Relaxed surfaces of PdCd2B2F14 (P-3)

Miller indices refer to the conventional cell with roughly a = 5.0 Å, c = 11.0 Å. A slab's termination, or an adsorbate's site, needn't be the most stable one. Unless it was free, the lattice is the bulk crystal's, which may come from another functional.

A (0001) slab (2 B, 2 Cd, 14 F and 1 Pd atoms), relaxed in r2SCAN+rVV10:
19
Lattice="4.9971 0 0 -2.4986 4.3276 0 0 0 25.1589" pbc="T T F"
F 0 2.885 7.028
B 0 2.885 8.356
F 0.663 1.737 8.9
F -1.326 2.885 8.9
F 0.663 4.033 8.9
Cd 2.499 1.443 10.139
F -0.705 1.377 11.453
F 1.659 3.028 11.453
F -0.953 4.25 11.453
Pd 0 0 12.579
F 3.452 0.078 13.706
F 0.84 1.299 13.706
F 3.204 2.951 13.706
Cd 0 2.885 15.02
F 1.836 0.294 16.259
F 3.824 1.443 16.259
F 1.836 2.591 16.259
B 2.499 1.443 16.803
F 2.499 1.443 18.131

A (0001) slab (4 B, 4 Cd, 28 F and 2 Pd atoms), relaxed in r2SCAN+rVV10 with the first 20 atoms held:
38
Lattice="4.9971 0 0 -2.4986 4.3276 0 0 0 35.7034" pbc="T T F"
Pd 0 0 12.579
F 0.777 1.352 13.692
F -1.717 2.979 13.692
F 0.94 4.325 13.692
Cd 0 2.885 15.106
F 1.641 0.44 16.092
F 3.796 1.201 16.092
F 2.059 2.687 16.092
B 2.499 1.443 16.601
F 0 2.885 17.734
F 2.499 1.443 17.969
B 0 2.885 19.103
F 0.439 1.641 19.611
F -1.297 3.127 19.611
F 0.858 3.887 19.611
Cd 2.499 1.443 20.598
F 1.559 0.003 22.011
F 4.215 1.349 22.011
F 1.721 2.976 22.011
Pd 0 0 23.124
F 0 2.885 7.017
B 0 2.885 8.346
F 0.646 1.728 8.891
F -1.325 2.904 8.891
F 0.679 4.023 8.891
Cd 2.499 1.443 10.109
F -0.739 1.357 11.453
F 1.693 3.009 11.453
F -0.954 4.29 11.453
F 3.452 0.038 24.25
F 0.805 1.319 24.25
F 3.238 2.971 24.25
Cd 0 2.885 25.595
F 1.82 0.304 26.813
F 3.824 1.424 26.813
F 1.852 2.6 26.813
B 2.499 1.443 27.358
F 2.499 1.443 28.686
